Relaxed crystal structures

CaAl2O4 (Pnma), relaxed in r2SCAN:
{"group": "Pnma", "cell": {"a": 11.052, "b": 5.99, "c": 4.857}, "sites": [["Al", "4a", 0, 0, 0], ["Ca", "4c", 0.2297, 0.25, 0.4931], ["Al", "4c", 0.4302, 0.25, 0.9251], ["O", "4c", 0.0639, 0.25, 0.7879], ["O", "4c", 0.4264, 0.25, 0.2827], ["O", "8d", 0.1315, 0.5189, 0.2517]]}

CaYAlO4 (Pnma), relaxed in r2SCAN:
{"group": "Pnma", "cell": {"a": 11.248, "b": 6.533, "c": 5.209}, "sites": [["Ca", "4a", 0, 0, 0], ["Y", "4c", 0.2214, 0.25, 0.4974], ["Al", "4c", 0.4028, 0.25, 0.9387], ["O", "4c", 0.0473, 0.25, 0.6996], ["O", "4c", 0.3988, 0.25, 0.272], ["O", "8d", 0.1686, 0.5399, 0.2807]]}

CaScBO4 (Pnma), relaxed in r2SCAN:
{"group": "Pnma", "cell": {"a": 10.893, "b": 6.446, "c": 4.532}, "sites": [["Sc", "4a", 0, 0, 0], ["Ca", "4c", 0.2231, 0.25, 0.4627], ["B", "4c", 0.415, 0.25, 0.9062], ["O", "4c", 0.0479, 0.25, 0.7419], ["O", "4c", 0.4275, 0.25, 0.2256], ["O", "8d", 0.146, 0.5629, 0.2851]]}

BaCaSiO4 (Pnma), relaxed in r2SCAN:
{"group": "Pnma", "cell": {"a": 9.733, "b": 7.466, "c": 5.667}, "sites": [["Ca", "4a", 0, 0, 0], ["Ba", "4c", 0.3484, 0.25, 0.9895], ["Si", "4c", 0.1767, 0.25, 0.4758], ["O", "4c", 0.1109, 0.25, 0.7446], ["O", "4c", 0.3459, 0.25, 0.4812], ["O", "8d", 0.1234, 0.0769, 0.3256]]}

BaCaGeO4 (Pnma), relaxed in r2SCAN:
{"group": "Pnma", "cell": {"a": 9.978, "b": 7.547, "c": 5.784}, "sites": [["Ca", "4a", 0, 0, 0], ["Ba", "4c", 0.35, 0.25, 0.9889], ["Ge", "4c", 0.1785, 0.25, 0.4786], ["O", "4c", 0.1109, 0.25, 0.7621], ["O", "4c", 0.3556, 0.25, 0.4719], ["O", "8d", 0.1217, 0.0673, 0.3193]]}

RaCaSiO4 (Pnma), relaxed in r2SCAN:
{"group": "Pnma", "cell": {"a": 9.838, "b": 7.557, "c": 5.76}, "sites": [["Ca", "4a", 0, 0, 0], ["Ra", "4c", 0.3463, 0.25, 0.9902], ["Si", "4c", 0.1752, 0.25, 0.4718], ["O", "4c", 0.1083, 0.25, 0.7355], ["O", "4c", 0.3431, 0.25, 0.4837], ["O", "8d", 0.1229, 0.08, 0.3204]]}

BaCaSiO4 (P3), relaxed in r2SCAN:
{"group": "P3", "cell": {"a": 5.673, "c": 7.313}, "sites": [["Ca", "1a", 0, 0, 0], ["Ba", "1a", 0, 0, 0.5003], ["Ca", "1b", "1/3", "2/3", 0.1956], ["Ba", "1c", "2/3", "1/3", 0.8289], ["Si", "1b", "1/3", "2/3", 0.7151], ["Si", "1c", "2/3", "1/3", 0.2721], ["O", "1b", "1/3", "2/3", 0.4939], ["O", "1c", "2/3", "1/3", 0.4904], ["O", "3d", 0.1681, 0.8113, 0.7983], ["O", "3d", 0.8996, 0.27, 0.1869]]}
